Relaxed surfaces of La3ZnSi3 (Cmcm)

Miller indices refer to the conventional cell with roughly a = 4.3 Å, b = 11.2 Å, c = 14.2 Å. A slab's termination, or an adsorbate's site, needn't be the most stable one. Unless it was free, the lattice is the bulk crystal's, which may come from another functional.

A (001) slab (12 La, 12 Si and 4 Zn atoms, net moment 0.7 μB), relaxed in r2SCAN:
28
Lattice="5.9823 0 0 2.8263 8.097 0 0 0 29.6081" pbc="T T F"
Zn 0.269 0.123 8.505
La 1.773 2.952 9.077
La 6.017 7.061 9.116
Si 4.562 1.747 9.342
Si 2.913 5.84 9.304
Si 7.531 5.271 11.221
Si 3.172 1.23 11.271
La 4.563 4.117 11.341
La 0.184 0.067 11.467
La 1.442 2.907 13.329
La 5.857 6.935 13.334
Si 4.352 1.712 13.432
Si 2.778 5.732 13.426
Zn 4.437 4.066 14.732
Zn 8.776 8.079 14.876
Si 6.035 2.337 16.176
Si 4.453 6.413 16.182
La 2.962 1.142 16.28
La 7.356 5.211 16.274
La 4.22 3.981 18.141
Si 1.232 2.819 18.337
La 8.65 8.028 18.267
Si 5.682 6.874 18.387
Si 5.825 2.302 20.266
Si 4.317 6.305 20.304
La 2.631 1.097 20.531
La 7.196 5.085 20.492
Zn 4.135 3.926 21.104

A (001) slab (6 La, 6 Si and 2 Zn atoms, net moment 1.1 μB), relaxed in r2SCAN with the first 5 atoms held:
14
Lattice="4.3451 0 0 2.1726 5.5739 0 0 0 28.1867" pbc="T T F"
La 2.173 2.39 13.383
Si 4.345 4.703 13.378
Zn 0 0 14.804
Si 2.173 0.871 16.23
La 4.345 3.184 16.225
Zn 4.345 0.275 8.471
La 2.173 2.564 9.055
Si 4.345 4.821 9.284
Si 4.345 3.361 11.264
La 4.345 0.164 11.423
Si 2.173 2.194 18.321
La 2.173 5.398 18.267
Si 2.173 0.809 20.28
La 4.345 2.922 20.434

A (021) slab (24 La, 24 Si and 8 Zn atoms, net moment 1.9 μB), relaxed in r2SCAN:
56
Lattice="8.6903 0 0 2.1726 15.0392 0 0 0 25.9939" pbc="T T F"
La 2.173 6.155 8.217
La 6.517 6.186 8.232
Zn 0.003 0.019 8.505
La 2.174 11.763 8.991
La 6.517 11.884 8.986
Si 4.307 14.045 9.293
Si 8.731 14.044 9.287
La 2.109 2.234 9.442
La 6.582 2.234 9.435
Si 4.346 4.49 9.565
Si 8.69 4.52 9.59
Si 4.337 6.931 10.072
Si 8.698 6.943 10.087
Si 4.365 10.213 10.512
Si 8.672 10.216 10.523
Zn 2.167 8.6 10.746
Zn 6.522 8.649 10.752
Si 4.336 12.551 11.192
Si 8.702 12.554 11.191
La 6.521 14.865 11.403
Si 4.346 3.014 11.546
La 2.173 14.828 11.533
Si 8.69 3.027 11.551
La 2.186 5.372 11.756
La 6.505 5.381 11.753
La 2.175 11 12.794
La 6.517 11.02 12.801
Zn 2.195 2.054 13.006
Zn 6.496 2.078 12.988
La 4.345 8.151 13.193
La 8.688 8.171 13.2
La 4.358 13.79 14.241
La 8.677 13.799 14.237
Si 4.345 1.118 14.448
Si 8.69 1.104 14.443
La 8.69 4.343 14.461
La 4.342 4.306 14.59
Si 2.161 6.617 14.803
Si 6.527 6.62 14.802
Zn 4.341 10.522 15.242
Zn 8.696 10.571 15.248
Si 2.191 8.955 15.471
Si 6.498 8.958 15.482
Si 2.165 12.227 15.907
Si 6.526 12.24 15.922
Si 2.173 14.65 16.403
Si 6.516 14.681 16.429
La 2.108 1.897 16.559
La 6.582 1.898 16.552
Si 2.131 5.127 16.707
Si 6.556 5.126 16.701
La 4.346 7.286 17.008
La 8.689 7.408 17.003
Zn 8.688 4.113 17.489
La 4.346 12.985 17.762
La 8.69 13.016 17.777

A (011) slab (18 La, 18 Si and 6 Zn atoms, net moment 0.4 μB), relaxed in r2SCAN:
42
Lattice="4.3451 0 0 0 17.8712 0 0 0 29.9251" pbc="T T F"
Si 0 3.01 7.986
La 2.173 0.883 8.317
La 2.173 12.983 9.159
La 2.173 4.623 9.459
Si 0 2.297 10.225
Si 0 17.718 10.298
Si 0 14.27 10.701
Si 0 11.791 10.921
Zn 2.173 16.092 10.908
Zn 0 6.906 11.005
La 2.173 9.507 11.384
La 2.173 1.169 12.2
Si 2.173 6.421 12.306
La 0 4.187 12.773
La 2.173 13.216 12.758
Si 0 10.927 13.23
La 0 16.305 13.326
La 0 7.901 14.148
Si 2.173 5.624 14.617
Si 2.173 3.142 14.782
Zn 0 1.495 14.963
Zn 2.173 10.431 14.963
Si 2.173 17.719 15.143
Si 2.173 15.237 15.308
La 0 12.96 15.777
La 0 4.557 16.599
Si 0 9.934 16.695
La 2.173 7.645 17.167
La 0 16.674 17.152
Si 2.173 14.44 17.62
La 2.173 1.821 17.725
La 2.173 11.355 18.541
Zn 0 13.955 18.92
Zn 2.173 4.769 19.018
Si 0 9.071 19.004
Si 0 6.591 19.224
Si 0 3.143 19.627
Si 0 0.693 19.7
La 2.173 16.239 20.466
La 2.173 7.878 20.766
La 2.173 2.107 21.608
Si 0 17.851 21.939

A (130) slab (24 La, 24 Si and 8 Zn atoms, net moment 3.2 μB), relaxed in r2SCAN:
56
Lattice="8.5761 0 0 0 13.9681 0 0 0 25.6119" pbc="T T F"
Si 4.332 1.371 8.094
Si 4.332 5.613 8.094
La 7.38 1.397 8.211
La 7.38 5.587 8.211
La 2.046 3.492 8.429
Si 7.368 10.476 8.371
La 1.815 10.476 8.505
La 5.151 8.458 8.831
La 5.151 12.494 8.831
Zn 2.263 0.014 8.981
Si 5.138 3.492 8.985
Zn 2.263 6.97 8.981
Si 8.297 8.45 9.297
Si 8.297 12.502 9.297
Si 0.895 1.467 10.583
Si 0.895 5.517 10.583
Si 4.084 10.476 10.954
La 4.112 1.457 11.156
La 4.112 5.527 11.156
La 7.203 3.492 11.377
Zn 7.325 7.064 11.382
Zn 7.325 13.888 11.382
La 7.315 10.476 11.453
Si 1.764 3.492 11.617
La 1.872 8.406 11.784
La 1.872 12.546 11.784
Si 5.002 8.456 11.997
Si 5.002 12.497 11.997
Si 6.186 1.472 13.614
Si 6.186 5.512 13.614
La 0.74 1.422 13.828
La 0.74 5.562 13.828
Si 0.849 10.476 13.995
Zn 3.863 0.08 14.229
La 3.874 3.492 14.158
Zn 3.863 6.904 14.229
La 3.985 10.476 14.235
La 7.076 8.441 14.456
La 7.076 12.511 14.456
Si 7.105 3.492 14.658
Si 1.717 8.451 15.029
Si 1.717 12.502 15.029
Si 2.892 1.466 16.314
Si 2.892 5.518 16.314
Zn 0.35 6.998 16.631
Si 6.05 10.476 16.627
Zn 0.35 13.954 16.631
La 6.037 1.474 16.781
La 6.037 5.51 16.781
La 0.797 3.492 17.107
Si 3.821 3.492 17.241
La 0.567 10.476 17.183
La 3.809 8.381 17.401
La 3.809 12.571 17.401
Si 6.856 8.355 17.518
Si 6.856 12.597 17.518
